Crystal record: Ag4CaCdN2I2 (I4/mmm)

Ag4CaCdN2I2 was modelled from Na2CaNI (P4/mmm; itself a randomly generated crystal) by replacing Na by Ag, then replacing 50% of the Ca by Cd in an ordered pattern.

How was it computed?
Structure relaxed by PBE in our DFT code. Relaxed separately: the machine-learned potential PET-OMAD-S and PBEsol (VASP).

Computing times, on virtual CPUs of a shared Intel Xeon (Granite Rapids) server
Method | k-points | One run
PBE (our DFT code) | 6×6×6 | 32 s on 1 CPU
PBEsol (VASP) | 6×6×6 | not given
SCAN (VASP) | 6×6×6 | not given
PET-OMAD-S | n/a | under 1 s on 1 CPU
One run is the wall time to compute the 10-atom cell from scratch, at fixed geometry with those k-points, plus any analysis of its bands, orbitals and charges, which differs between methods.

A machine-learned potential finds that this structure, once disturbed, distorts and gains at least 23 meV per atom. The density of states is a broadened average over interpolated bands, and can be 20% or more from the value at the Fermi level itself. So the relaxed lattice, and any moduli, can be off. The formation energy's elemental references include the I2 molecule.

Where are the atoms?
Tetragonal, I4/mmm (No. 139), with a = 6.628 Å, c = 9.350 Å
N 4e (0, 0, 0.262)
Ag 8f (1/4, 1/4, 1/4)
Cd 2b (0, 0, 1/2)
Ca 2a (0, 0, 0)
I 4c (0, 1/2, 0)

What does the calculation predict?
Property | Method and value
Formation energy (eV/atom) | PBE gives 0.065, PET-OMAD-S gives −0.011, PBEsol gives −0.013
Volume per atom (Å³) | PBE gives 20.53, PET-OMAD-S gives 19.16, PBEsol gives 19.23
Bulk modulus (GPa) | PBE gives 62, PET-OMAD-S gives 77
Density of states within 0.4 eV of E_F (states/eV per atom) | PBE gives 0.04, PBEsol gives 0.03
Shear modulus (GPa) | PBE gives 14, PET-OMAD-S gives 22

It has no band gap in PBE. Local-orbital PBEsol in the program SIESTA disagrees on the formation energy, giving −0.144 eV/atom.

What is known of its stability?
At 0 K, PBE finds no imaginary vibration at the zone centre, though PET-OMAD-S finds a vibration that is very soft or unstable. In PBE it is unstable against its elements.